Relaxed structures from a DFT study of these cases:
- a 2-atom Ag cluster on bare InP(110)
- a single Ag adatom on bare InP(110)
- a 3-atom Ag cluster on bare InP(110)
- a 4-atom Ag cluster on bare InP(110)
- a 5-atom Ag cluster on bare InP(110)
- a 6-atom Ag cluster on bare InP(110)

They can include metastable forms and reference structures, such as a clean host or a free molecule. Learned potentials proposed many of the starting structures, and made any amorphous part.

A slab (Ag4In30P30), relaxed in r2SCAN+rVV10 with the first 24 atoms held:
64
Lattice="12.4857 0 0 0 11.7716 0 0 0 27.3" pbc="T T F"
P 2.081 1.657 2.001
P 6.243 1.657 2.001
P 10.405 1.657 2.001
P 2.081 7.543 2.001
P 6.243 7.543 2.001
P 10.405 7.543 2.001
In 0 0.414 2.651
In 4.162 0.414 2.651
In 8.324 0.414 2.651
In 0 6.3 2.651
In 4.162 6.3 2.651
In 8.324 6.3 2.651
In 2.081 2.927 4.232
In 6.243 2.927 4.232
In 10.405 2.927 4.232
In 2.081 8.813 4.232
In 6.243 8.813 4.232
In 10.405 8.813 4.232
P 0 4.406 4.312
P 4.162 4.406 4.312
P 8.324 4.406 4.312
P 0 10.292 4.312
P 4.162 10.292 4.312
P 8.324 10.292 4.312
In 4.15 0.048 6.374
In 8.324 0.009 6.401
In 12.473 0.03 6.399
P 2.068 1.529 6.399
P 6.251 1.518 6.396
P 10.384 1.529 6.406
In 4.172 5.874 6.391
In 8.342 5.862 6.417
In 12.48 5.877 6.386
P 2.084 7.355 6.365
P 6.261 7.363 6.382
P 10.406 7.379 6.386
P 12.477 4.35 8.445
In 2.019 8.853 8.436
In 6.219 8.874 8.446
P 4.131 10.298 8.399
P 4.169 4.351 8.451
In 10.445 8.887 8.461
P 8.327 10.307 8.502
P 0.006 10.387 8.483
In 2.076 2.847 8.626
In 10.43 2.83 8.65
In 6.275 2.889 8.585
P 8.345 4.431 8.551
In 4.147 6.235 10.067
In 12.391 6.211 10.082
In 8.401 0.421 10.216
In 8.204 6.353 10.186
In 4.246 0.201 10.304
In 0.11 0.013 10.733
P 2.02 7.435 10.653
P 10.368 7.54 10.729
P 2.135 1.589 10.807
P 6.284 1.624 10.79
P 6.095 7.655 10.762
P 10.511 1.573 10.858
Ag 11.542 9.464 11.721
Ag 4.593 9.497 11.814
Ag 1.762 9.605 11.794
Ag 3.138 11.659 12.756

A slab (Ag4In30P30), relaxed in r2SCAN+rVV10 with the first 24 atoms held:
64
Lattice="12.4857 0 0 0 11.7716 0 0 0 27.3" pbc="T T F"
P 2.081 1.657 2.001
P 6.243 1.657 2.001
P 10.405 1.657 2.001
P 2.081 7.543 2.001
P 6.243 7.543 2.001
P 10.405 7.543 2.001
In 0 0.414 2.651
In 4.162 0.414 2.651
In 8.324 0.414 2.651
In 0 6.3 2.651
In 4.162 6.3 2.651
In 8.324 6.3 2.651
In 2.081 2.927 4.232
In 6.243 2.927 4.232
In 10.405 2.927 4.232
In 2.081 8.813 4.232
In 6.243 8.813 4.232
In 10.405 8.813 4.232
P 0 4.406 4.312
P 4.162 4.406 4.312
P 8.324 4.406 4.312
P 0 10.292 4.312
P 4.162 10.292 4.312
P 8.324 10.292 4.312
P 2.1 1.478 6.381
P 6.246 1.494 6.387
P 10.411 1.471 6.366
In 4.165 5.896 6.402
In 8.312 5.916 6.397
In 12.477 5.93 6.378
P 2.091 7.404 6.396
P 6.225 7.417 6.407
P 10.394 7.412 6.394
In 4.182 11.749 6.416
In 0.012 11.761 6.39
In 8.321 11.763 6.388
In 2.062 2.989 8.445
In 10.349 2.974 8.434
P 12.46 4.42 8.416
P 0.001 10.229 8.443
In 6.29 3.007 8.46
P 4.168 4.424 8.503
P 8.334 4.507 8.482
P 8.319 10.242 8.45
P 4.182 10.312 8.547
In 10.394 8.721 8.624
In 2.108 8.771 8.588
In 6.27 8.722 8.65
In 8.25 0.338 10.084
In 12.47 0.34 10.057
In 4.07 0.459 10.182
In 4.232 6.31 10.218
In 0.056 6.099 10.327
P 10.364 1.568 10.659
P 1.947 1.742 10.745
P 6.221 1.664 10.729
In 8.43 5.906 10.736
P 2.114 7.508 10.795
P 10.451 7.488 10.815
P 6.343 7.463 10.857
Ag 7.403 3.581 11.738
Ag 0.478 3.573 11.773
Ag 10.105 3.766 11.779
Ag 11.609 5.691 12.848

A slab (Ag4In30P30), relaxed in r2SCAN+rVV10 with the first 24 atoms held:
64
Lattice="12.4857 0 0 0 11.7716 0 0 0 27.3" pbc="T T F"
P 2.081 1.657 2.001
P 6.243 1.657 2.001
P 10.405 1.657 2.001
P 2.081 7.543 2.001
P 6.243 7.543 2.001
P 10.405 7.543 2.001
In 0 0.414 2.651
In 4.162 0.414 2.651
In 8.324 0.414 2.651
In 0 6.3 2.651
In 4.162 6.3 2.651
In 8.324 6.3 2.651
In 2.081 2.927 4.232
In 6.243 2.927 4.232
In 10.405 2.927 4.232
In 2.081 8.813 4.232
In 6.243 8.813 4.232
In 10.405 8.813 4.232
P 0 4.406 4.312
P 4.162 4.406 4.312
P 8.324 4.406 4.312
P 0 10.292 4.312
P 4.162 10.292 4.312
P 8.324 10.292 4.312
In 0.026 0.006 6.38
In 8.303 0.005 6.38
P 2.103 1.502 6.393
P 6.226 1.501 6.393
P 10.407 1.456 6.353
In 0.036 5.902 6.393
In 4.163 5.893 6.414
In 8.29 5.903 6.393
P 2.1 7.417 6.408
P 6.225 7.417 6.408
P 10.407 7.413 6.41
In 4.165 11.741 6.426
In 10.405 2.939 8.427
P 8.291 10.277 8.45
In 2.066 2.992 8.486
In 6.257 2.992 8.486
P 0 4.481 8.498
P 4.162 4.452 8.541
P 8.324 4.479 8.496
P 0.036 10.282 8.452
P 4.162 10.279 8.544
In 2.065 8.721 8.645
In 6.26 8.722 8.646
In 10.409 8.879 8.632
Ag 10.402 6.025 8.905
In 8.328 0.367 10.102
In 12.478 0.372 10.105
In 4.16 0.406 10.201
In 4.162 6.333 10.284
P 10.402 1.661 10.734
P 2.035 1.675 10.755
P 6.287 1.674 10.752
P 2.059 7.537 10.884
P 6.266 7.536 10.884
P 10.406 7.614 10.874
In 0.006 5.99 10.952
In 8.318 5.988 10.951
Ag 0.625 3.491 11.732
Ag 7.697 3.488 11.73
Ag 10.403 4.085 11.729

A slab (Ag4In30P30), relaxed in PBEsol with the first 24 atoms held:
64
Lattice="12.4857 0 0 0 11.7716 0 0 0 27.3" pbc="T T F"
P 2.081 1.657 2.001
P 6.243 1.657 2.001
P 10.405 1.657 2.001
P 2.081 7.543 2.001
P 6.243 7.543 2.001
P 10.405 7.543 2.001
In 0 0.414 2.651
In 4.162 0.414 2.651
In 8.324 0.414 2.651
In 0 6.3 2.651
In 4.162 6.3 2.651
In 8.324 6.3 2.651
In 2.081 2.927 4.232
In 6.243 2.927 4.232
In 10.405 2.927 4.232
In 2.081 8.813 4.232
In 6.243 8.813 4.232
In 10.405 8.813 4.232
P 0 4.406 4.312
P 4.162 4.406 4.312
P 8.324 4.406 4.312
P 0 10.292 4.312
P 4.162 10.292 4.312
P 8.324 10.292 4.312
In 8.324 0.019 6.389
In 12.471 0.04 6.387
In 4.149 0.06 6.357
P 2.067 1.536 6.399
P 6.252 1.525 6.391
P 10.383 1.537 6.404
In 4.175 5.879 6.385
In 8.347 5.863 6.412
In 12.483 5.88 6.38
P 2.086 7.353 6.356
P 6.266 7.358 6.37
P 10.409 7.376 6.376
P 12.48 4.347 8.438
P 4.177 4.356 8.446
In 2.014 8.85 8.421
In 6.223 8.876 8.419
In 10.443 8.886 8.445
P 4.13 10.287 8.361
P 8.329 10.307 8.476
P 0.004 10.385 8.459
In 10.43 2.833 8.648
In 2.086 2.86 8.621
In 6.285 2.896 8.575
P 8.348 4.44 8.551
In 12.374 6.233 10.046
In 4.14 6.266 10.033
In 4.277 0.195 10.237
In 8.414 0.423 10.175
In 8.176 6.386 10.164
P 2.007 7.448 10.638
In 0.114 -0.001 10.693
P 10.356 7.556 10.712
P 6.067 7.703 10.748
P 2.15 1.56 10.787
P 6.296 1.617 10.77
P 10.523 1.562 10.848
Ag 11.548 9.443 11.651
Ag 1.751 9.598 11.743
Ag 4.546 9.499 11.761
Ag 3.064 11.704 12.635

A slab (Ag4In30P30), relaxed in rev-vdW-DF2 with the first 24 atoms held:
64
Lattice="12.4857 0 0 0 11.7716 0 0 0 27.3" pbc="T T F"
P 2.081 1.657 2.001
P 6.243 1.657 2.001
P 10.405 1.657 2.001
P 2.081 7.543 2.001
P 6.243 7.543 2.001
P 10.405 7.543 2.001
In 0 0.414 2.651
In 4.162 0.414 2.651
In 8.324 0.414 2.651
In 0 6.3 2.651
In 4.162 6.3 2.651
In 8.324 6.3 2.651
In 2.081 2.927 4.232
In 6.243 2.927 4.232
In 10.405 2.927 4.232
In 2.081 8.813 4.232
In 6.243 8.813 4.232
In 10.405 8.813 4.232
P 0 4.406 4.312
P 4.162 4.406 4.312
P 8.324 4.406 4.312
P 0 10.292 4.312
P 4.162 10.292 4.312
P 8.324 10.292 4.312
In 4.149 0.037 6.406
In 8.325 0.002 6.431
In 12.473 0.016 6.433
P 2.067 1.535 6.428
P 6.252 1.523 6.423
P 10.386 1.535 6.434
In 4.171 5.873 6.42
In 8.342 5.859 6.445
In 12.48 5.875 6.415
P 2.083 7.369 6.396
P 6.26 7.374 6.41
P 10.406 7.392 6.416
P 4.17 4.348 8.497
P 12.477 4.35 8.494
In 2.014 8.837 8.511
In 6.222 8.859 8.512
In 10.447 8.874 8.531
P 4.129 10.302 8.466
In 6.279 2.873 8.642
P 8.348 4.428 8.597
P 8.328 10.317 8.56
P 0.005 10.4 8.558
In 2.075 2.83 8.691
In 10.429 2.812 8.709
In 4.152 6.217 10.162
In 12.387 6.195 10.181
In 8.399 0.417 10.321
In 8.208 6.328 10.295
In 4.243 0.211 10.385
In 0.104 0.019 10.825
P 2.022 7.444 10.758
P 10.371 7.563 10.838
P 2.134 1.611 10.925
P 6.279 1.656 10.901
P 6.094 7.672 10.864
P 10.511 1.609 10.972
Ag 11.54 9.471 11.891
Ag 1.782 9.611 11.941
Ag 4.63 9.494 11.961
Ag 3.182 11.681 12.904

A slab (Ag4In30P30), relaxed in PBEsol with the first 24 atoms held:
64
Lattice="12.4857 0 0 0 11.7716 0 0 0 27.3" pbc="T T F"
P 2.081 1.657 2.001
P 6.243 1.657 2.001
P 10.405 1.657 2.001
P 2.081 7.543 2.001
P 6.243 7.543 2.001
P 10.405 7.543 2.001
In 0 0.414 2.651
In 4.162 0.414 2.651
In 8.324 0.414 2.651
In 0 6.3 2.651
In 4.162 6.3 2.651
In 8.324 6.3 2.651
In 2.081 2.927 4.232
In 6.243 2.927 4.232
In 10.405 2.927 4.232
In 2.081 8.813 4.232
In 6.243 8.813 4.232
In 10.405 8.813 4.232
P 0 4.406 4.312
P 4.162 4.406 4.312
P 8.324 4.406 4.312
P 0 10.292 4.312
P 4.162 10.292 4.312
P 8.324 10.292 4.312
P 10.405 1.456 6.344
In 0.024 0.009 6.375
In 8.301 0.009 6.375
P 2.099 1.501 6.383
P 6.225 1.501 6.383
In 0.037 5.913 6.379
In 4.162 5.905 6.4
In 8.287 5.913 6.379
P 2.101 7.426 6.406
P 6.223 7.426 6.406
P 10.405 7.413 6.407
In 4.162 11.746 6.421
In 10.405 2.943 8.408
P 0.034 10.279 8.444
P 8.291 10.278 8.443
In 2.063 2.999 8.465
In 6.26 2.998 8.465
P 4.162 4.453 8.513
P 8.33 4.49 8.48
P 12.479 4.491 8.48
P 4.162 10.29 8.545
In 2.069 8.73 8.64
In 6.256 8.73 8.64
In 10.405 8.88 8.618
Ag 10.402 6.026 8.861
In 8.338 0.395 10.068
In 12.471 0.396 10.069
In 4.161 0.445 10.179
In 4.162 6.335 10.242
P 2.022 1.702 10.733
P 6.302 1.701 10.733
P 10.404 1.7 10.725
P 10.405 7.576 10.841
In 0.011 5.977 10.89
In 8.313 5.976 10.891
P 2.058 7.526 10.87
P 6.267 7.526 10.871
Ag 10.405 4.095 11.645
Ag 0.594 3.47 11.654
Ag 7.73 3.468 11.653

A slab (Ag4In30P30), relaxed in rev-vdW-DF2 with the first 24 atoms held:
64
Lattice="12.4857 0 0 0 11.7716 0 0 0 27.3" pbc="T T F"
P 2.081 1.657 2.001
P 6.243 1.657 2.001
P 10.405 1.657 2.001
P 2.081 7.543 2.001
P 6.243 7.543 2.001
P 10.405 7.543 2.001
In 0 0.414 2.651
In 4.162 0.414 2.651
In 8.324 0.414 2.651
In 0 6.3 2.651
In 4.162 6.3 2.651
In 8.324 6.3 2.651
In 2.081 2.927 4.232
In 6.243 2.927 4.232
In 10.405 2.927 4.232
In 2.081 8.813 4.232
In 6.243 8.813 4.232
In 10.405 8.813 4.232
P 0 4.406 4.312
P 4.162 4.406 4.312
P 8.324 4.406 4.312
P 0 10.292 4.312
P 4.162 10.292 4.312
P 8.324 10.292 4.312
In 0.025 0.006 6.406
In 8.299 0.006 6.406
P 2.101 1.517 6.424
P 6.223 1.517 6.424
P 10.405 1.469 6.383
In 0.027 5.886 6.43
In 4.162 5.887 6.442
In 8.296 5.886 6.43
P 2.095 7.418 6.435
P 6.229 7.418 6.435
P 10.405 7.415 6.441
In 4.162 11.741 6.455
In 10.405 2.927 8.495
P 0.042 10.283 8.497
P 8.283 10.282 8.496
In 2.065 2.981 8.557
In 6.258 2.981 8.557
P 4.162 4.465 8.601
P 8.329 4.496 8.579
P 12.48 4.497 8.579
P 4.162 10.274 8.589
In 2.065 8.702 8.701
In 6.259 8.702 8.701
In 10.406 8.882 8.682
Ag 10.402 6.044 9.02
In 8.327 0.352 10.205
In 12.481 0.353 10.206
In 4.161 0.377 10.31
In 4.162 6.331 10.39
P 10.404 1.672 10.842
P 2.036 1.689 10.859
P 6.288 1.688 10.859
P 2.062 7.585 10.999
P 6.263 7.584 10.999
P 10.405 7.66 10.984
In 0.012 6.013 11.066
In 8.312 6.013 11.068
Ag 10.404 4.09 11.842
Ag 0.647 3.502 11.869
Ag 7.676 3.501 11.869

A slab (Ag5In30P30, net moment 1 μB), relaxed in r2SCAN+rVV10 with the first 24 atoms held:
65
Lattice="12.4857 0 0 0 11.7716 0 0 0 27.3" pbc="T T F"
P 2.081 1.657 2.001
P 6.243 1.657 2.001
P 10.405 1.657 2.001
P 2.081 7.543 2.001
P 6.243 7.543 2.001
P 10.405 7.543 2.001
In 0 0.414 2.651
In 4.162 0.414 2.651
In 8.324 0.414 2.651
In 0 6.3 2.651
In 4.162 6.3 2.651
In 8.324 6.3 2.651
In 2.081 2.927 4.232
In 6.243 2.927 4.232
In 10.405 2.927 4.232
In 2.081 8.813 4.232
In 6.243 8.813 4.232
In 10.405 8.813 4.232
P 0 4.406 4.312
P 4.162 4.406 4.312
P 8.324 4.406 4.312
P 0 10.292 4.312
P 4.162 10.292 4.312
P 8.324 10.292 4.312
In 0.003 0.013 6.393
In 4.16 0.036 6.389
In 8.331 0.035 6.39
P 2.073 1.525 6.403
P 6.247 1.524 6.394
P 10.419 1.523 6.4
In 0.003 5.851 6.441
In 4.155 5.875 6.391
In 8.34 5.875 6.391
P 2.075 7.364 6.37
P 6.248 7.353 6.359
P 10.42 7.367 6.373
In 6.246 8.847 8.427
P 4.157 10.299 8.432
P 8.335 10.302 8.437
P 4.142 4.358 8.458
P 8.344 4.361 8.458
In 2.069 8.816 8.471
In 10.42 8.814 8.477
P 0.002 10.303 8.485
In 2.021 2.908 8.59
In 6.243 2.879 8.589
In 10.464 2.904 8.589
P 0.001 4.492 8.589
In 4.073 6.238 10.083
In 8.419 6.236 10.088
In 0 0.405 10.189
In 4.148 0.205 10.352
In 8.328 0.212 10.354
P 6.247 7.394 10.593
P 2.104 7.596 10.741
P 10.387 7.594 10.749
P 2.09 1.627 10.809
P 6.237 1.603 10.776
P 10.393 1.622 10.807
In 0.005 5.974 10.767
Ag 3.44 9.421 11.735
Ag 9.044 9.414 11.728
Ag 6.242 9.393 11.932
Ag 4.822 11.405 12.99
Ag 7.682 11.394 12.997

A slab (Ag5In30P30, net moment 1 μB), relaxed in r2SCAN+rVV10 with the first 24 atoms held:
65
Lattice="12.4857 0 0 0 11.7716 0 0 0 27.3" pbc="T T F"
P 2.081 1.657 2.001
P 6.243 1.657 2.001
P 10.405 1.657 2.001
P 2.081 7.543 2.001
P 6.243 7.543 2.001
P 10.405 7.543 2.001
In 0 0.414 2.651
In 4.162 0.414 2.651
In 8.324 0.414 2.651
In 0 6.3 2.651
In 4.162 6.3 2.651
In 8.324 6.3 2.651
In 2.081 2.927 4.232
In 6.243 2.927 4.232
In 10.405 2.927 4.232
In 2.081 8.813 4.232
In 6.243 8.813 4.232
In 10.405 8.813 4.232
P 0 4.406 4.312
P 4.162 4.406 4.312
P 8.324 4.406 4.312
P 0 10.292 4.312
P 4.162 10.292 4.312
P 8.324 10.292 4.312
In 0.009 0.021 6.394
In 8.311 0.03 6.383
P 2.104 1.511 6.394
P 6.218 1.516 6.394
P 10.407 1.497 6.37
In 0.002 5.886 6.386
In 4.169 5.882 6.412
In 8.335 5.883 6.39
P 2.087 7.385 6.391
P 6.251 7.385 6.395
P 10.411 7.389 6.396
In 4.163 11.764 6.407
P 0.005 4.298 8.401
P 8.328 4.289 8.406
In 2.034 8.887 8.471
In 6.294 8.886 8.48
In 10.398 8.908 8.48
P 4.164 10.304 8.524
P 8.332 10.391 8.47
P 12.474 10.385 8.496
In 10.414 2.761 8.599
In 2.118 2.879 8.585
In 6.212 2.878 8.59
P 4.165 4.483 8.556
In 0.083 6.137 10.047
In 8.218 6.133 10.046
In 4.165 0.437 10.212
In 4.166 6.409 10.224
In 8.256 0.185 10.548
P 10.393 7.283 10.534
In 0.068 0.213 10.554
P 2.104 1.694 10.833
P 6.235 1.682 10.832
P 1.972 7.618 10.765
P 6.347 7.624 10.786
P 10.411 1.657 10.867
Ag 0.508 9.493 11.777
Ag 7.947 9.478 11.774
Ag 10.328 11.058 12.093
Ag 10.459 8.455 12.618
Ag 11.824 10.124 14.179

A slab (Ag5In30P30, net moment 1 μB), relaxed in r2SCAN+rVV10 with the first 24 atoms held:
65
Lattice="12.4857 0 0 0 11.7716 0 0 0 27.3" pbc="T T F"
P 2.081 1.657 2.001
P 6.243 1.657 2.001
P 10.405 1.657 2.001
P 2.081 7.543 2.001
P 6.243 7.543 2.001
P 10.405 7.543 2.001
In 0 0.414 2.651
In 4.162 0.414 2.651
In 8.324 0.414 2.651
In 0 6.3 2.651
In 4.162 6.3 2.651
In 8.324 6.3 2.651
In 2.081 2.927 4.232
In 6.243 2.927 4.232
In 10.405 2.927 4.232
In 2.081 8.813 4.232
In 6.243 8.813 4.232
In 10.405 8.813 4.232
P 0 4.406 4.312
P 4.162 4.406 4.312
P 8.324 4.406 4.312
P 0 10.292 4.312
P 4.162 10.292 4.312
P 8.324 10.292 4.312
In 8.322 0.012 6.403
In 12.466 0.032 6.4
In 4.148 0.055 6.362
P 2.065 1.531 6.405
P 6.249 1.523 6.394
P 10.382 1.535 6.409
In 0.001 5.865 6.397
In 4.172 5.875 6.394
In 8.346 5.862 6.416
P 2.083 7.353 6.364
P 6.263 7.36 6.383
P 10.412 7.372 6.384
In 2.014 8.865 8.424
In 6.21 8.879 8.442
P 4.125 10.301 8.371
P 0.011 4.344 8.472
P 4.18 4.372 8.476
In 10.431 8.879 8.46
P 8.32 10.311 8.503
P 12.478 10.38 8.473
In 2.111 2.849 8.629
In 6.284 2.899 8.578
P 8.351 4.438 8.55
In 10.435 2.834 8.658
In 12.382 6.225 10.092
In 4.131 6.269 10.09
In 8.4 0.431 10.215
In 8.16 6.349 10.201
In 4.305 0.149 10.309
P 2.001 7.479 10.648
P 10.339 7.528 10.725
In 0.082 11.743 10.73
P 2.132 1.534 10.799
P 6.288 1.643 10.78
P 6.071 7.701 10.779
P 10.514 1.57 10.861
Ag 11.446 9.471 11.727
Ag 4.539 9.517 11.877
Ag 1.649 9.529 11.983
Ag 2.907 0.041 12.683
Ag 3.162 9.691 14.274

A slab (Ag5In30P30, net moment 1 μB), relaxed in r2SCAN+rVV10 with the first 24 atoms held:
65
Lattice="12.4857 0 0 0 11.7716 0 0 0 27.3" pbc="T T F"
P 2.081 1.657 2.001
P 6.243 1.657 2.001
P 10.405 1.657 2.001
P 2.081 7.543 2.001
P 6.243 7.543 2.001
P 10.405 7.543 2.001
In 0 0.414 2.651
In 4.162 0.414 2.651
In 8.324 0.414 2.651
In 0 6.3 2.651
In 4.162 6.3 2.651
In 8.324 6.3 2.651
In 2.081 2.927 4.232
In 6.243 2.927 4.232
In 10.405 2.927 4.232
In 2.081 8.813 4.232
In 6.243 8.813 4.232
In 10.405 8.813 4.232
P 0 4.406 4.312
P 4.162 4.406 4.312
P 8.324 4.406 4.312
P 0 10.292 4.312
P 4.162 10.292 4.312
P 8.324 10.292 4.312
P 10.414 1.425 6.346
P 2.08 1.439 6.351
P 6.235 1.479 6.397
In 4.2 5.932 6.369
In 8.309 5.924 6.395
In 12.468 5.945 6.355
P 2.097 7.387 6.383
P 10.391 7.42 6.381
P 6.247 7.458 6.415
In 4.161 11.725 6.437
In 8.318 11.75 6.403
In 0.011 11.679 6.487
P 12.42 4.388 8.319
In 10.334 2.925 8.397
In 2.041 2.959 8.375
In 6.303 3.03 8.446
P 4.171 4.446 8.43
P 8.344 4.544 8.488
P 8.369 10.295 8.524
In 2.026 8.677 8.598
In 6.263 8.832 8.616
In 10.47 8.764 8.566
P 4.1 10.291 8.593
P 0.044 10.3 8.661
Ag 0.143 0.422 10.24
In 8.299 0.428 10.164
In 4.085 0.502 10.179
In 4.303 6.28 10.211
In 12.24 5.725 10.492
P 10.446 1.606 10.64
P 6.222 1.691 10.72
P 2.114 1.941 10.752
In 8.243 5.991 10.75
P 1.971 7.19 10.825
P 10.429 7.461 10.781
P 6.266 7.623 10.856
Ag 2.24 4.486 11.133
Ag 12.392 3.025 11.507
Ag 9.806 3.865 11.63
In 12.398 9.318 11.724
Ag 7.132 3.699 11.767

A slab (Ag5In30P30, net moment 1 μB), relaxed in PBEsol with the first 24 atoms held:
65
Lattice="12.4857 0 0 0 11.7716 0 0 0 27.3" pbc="T T F"
P 2.081 1.657 2.001
P 6.243 1.657 2.001
P 10.405 1.657 2.001
P 2.081 7.543 2.001
P 6.243 7.543 2.001
P 10.405 7.543 2.001
In 0 0.414 2.651
In 4.162 0.414 2.651
In 8.324 0.414 2.651
In 0 6.3 2.651
In 4.162 6.3 2.651
In 8.324 6.3 2.651
In 2.081 2.927 4.232
In 6.243 2.927 4.232
In 10.405 2.927 4.232
In 2.081 8.813 4.232
In 6.243 8.813 4.232
In 10.405 8.813 4.232
P 0 4.406 4.312
P 4.162 4.406 4.312
P 8.324 4.406 4.312
P 0 10.292 4.312
P 4.162 10.292 4.312
P 8.324 10.292 4.312
In 0 0.023 6.381
In 4.161 0.047 6.377
In 8.325 0.046 6.378
P 2.07 1.527 6.395
P 6.243 1.535 6.394
P 10.415 1.527 6.395
In 0 5.858 6.427
In 4.152 5.88 6.385
In 8.333 5.879 6.385
P 2.07 7.364 6.366
P 6.243 7.354 6.352
P 10.415 7.363 6.366
P 4.143 4.36 8.448
P 8.341 4.358 8.447
In 6.244 8.853 8.414
P 4.154 10.302 8.411
P 8.332 10.303 8.414
In 2.071 8.825 8.456
In 10.415 8.825 8.456
P 0 10.302 8.461
In 2.024 2.909 8.577
In 6.242 2.876 8.599
In 10.461 2.908 8.578
P 0 4.489 8.573
In 4.074 6.262 10.049
In 8.416 6.259 10.047
In -0.001 0.415 10.146
In 4.144 0.212 10.316
In 8.338 0.214 10.322
P 6.245 7.412 10.577
In 0.005 6.056 10.683
P 2.127 7.635 10.743
P 10.364 7.629 10.74
P 2.087 1.626 10.789
P 6.24 1.582 10.78
P 10.397 1.627 10.791
Ag 3.476 9.425 11.681
Ag 9.014 9.417 11.675
Ag 6.245 9.382 11.901
Ag 4.851 11.407 12.932
Ag 7.654 11.394 12.943

A slab (Ag5In30P30, net moment 1 μB), relaxed in rev-vdW-DF2 with the first 24 atoms held:
65
Lattice="12.4857 0 0 0 11.7716 0 0 0 27.3" pbc="T T F"
P 2.081 1.657 2.001
P 6.243 1.657 2.001
P 10.405 1.657 2.001
P 2.081 7.543 2.001
P 6.243 7.543 2.001
P 10.405 7.543 2.001
In 0 0.414 2.651
In 4.162 0.414 2.651
In 8.324 0.414 2.651
In 0 6.3 2.651
In 4.162 6.3 2.651
In 8.324 6.3 2.651
In 2.081 2.927 4.232
In 6.243 2.927 4.232
In 10.405 2.927 4.232
In 2.081 8.813 4.232
In 6.243 8.813 4.232
In 10.405 8.813 4.232
P 0 4.406 4.312
P 4.162 4.406 4.312
P 8.324 4.406 4.312
P 0 10.292 4.312
P 4.162 10.292 4.312
P 8.324 10.292 4.312
In 0 0.007 6.422
In 4.161 0.023 6.425
In 8.325 0.023 6.426
P 2.072 1.527 6.426
P 6.243 1.532 6.423
P 10.414 1.526 6.427
In 4.151 5.873 6.421
In 8.335 5.872 6.421
P 2.069 7.375 6.403
P 6.243 7.366 6.39
P 10.416 7.375 6.403
In 0 5.846 6.467
P 4.142 4.358 8.507
P 8.344 4.356 8.505
In 2.069 8.807 8.537
In 6.244 8.84 8.494
In 10.417 8.807 8.537
P 0 10.313 8.543
P 4.153 10.312 8.51
P 8.333 10.313 8.513
In 2.021 2.885 8.645
In 10.464 2.884 8.646
P 0 4.486 8.638
In 6.242 2.857 8.657
In 4.065 6.222 10.185
In 8.425 6.219 10.183
In -0.001 0.403 10.296
In 4.152 0.209 10.467
In 8.331 0.21 10.472
P 6.245 7.403 10.69
P 2.1 7.618 10.85
P 10.391 7.613 10.847
P 6.241 1.63 10.893
P 2.092 1.658 10.917
P 10.393 1.659 10.919
In 0.005 5.952 10.861
Ag 3.421 9.426 11.884
Ag 9.07 9.419 11.879
Ag 6.245 9.384 12.073
Ag 4.822 11.424 13.146
Ag 7.682 11.412 13.156

A slab (Ag5In30P30, net moment 1 μB), relaxed in PBEsol with the first 24 atoms held:
65
Lattice="12.4857 0 0 0 11.7716 0 0 0 27.3" pbc="T T F"
P 2.081 1.657 2.001
P 6.243 1.657 2.001
P 10.405 1.657 2.001
P 2.081 7.543 2.001
P 6.243 7.543 2.001
P 10.405 7.543 2.001
In 0 0.414 2.651
In 4.162 0.414 2.651
In 8.324 0.414 2.651
In 0 6.3 2.651
In 4.162 6.3 2.651
In 8.324 6.3 2.651
In 2.081 2.927 4.232
In 6.243 2.927 4.232
In 10.405 2.927 4.232
In 2.081 8.813 4.232
In 6.243 8.813 4.232
In 10.405 8.813 4.232
P 0 4.406 4.312
P 4.162 4.406 4.312
P 8.324 4.406 4.312
P 0 10.292 4.312
P 4.162 10.292 4.312
P 8.324 10.292 4.312
In 0.009 0.034 6.379
In 4.16 0.007 6.391
In 8.308 0.044 6.367
P 2.102 1.52 6.392
P 6.215 1.525 6.392
P 10.404 1.502 6.367
In 4.165 5.882 6.41
In 8.33 5.885 6.385
In 12.481 5.887 6.382
P 2.081 7.378 6.379
P 6.245 7.38 6.385
P 10.405 7.387 6.389
P 0.004 4.29 8.397
P 8.325 4.289 8.402
In 2.034 8.891 8.444
P 8.328 10.391 8.442
In 6.288 8.891 8.454
In 10.395 8.91 8.463
P 4.16 10.306 8.491
P 12.472 10.381 8.468
In 10.41 2.757 8.598
In 2.127 2.892 8.578
In 6.199 2.891 8.582
P 4.162 4.506 8.568
In 0.097 6.163 10.007
In 8.205 6.16 10.014
In 4.164 0.439 10.166
In 4.168 6.467 10.222
In 0.084 0.212 10.498
In 8.245 0.204 10.48
P 10.394 7.286 10.503
P 2.108 1.69 10.818
P 6.228 1.677 10.818
P 1.951 7.673 10.75
P 6.373 7.682 10.773
P 10.417 1.635 10.869
Ag 0.487 9.487 11.718
Ag 7.969 9.473 11.672
Ag 10.326 11.087 12.014
Ag 10.449 8.496 12.525
Ag 11.788 10.151 14.097
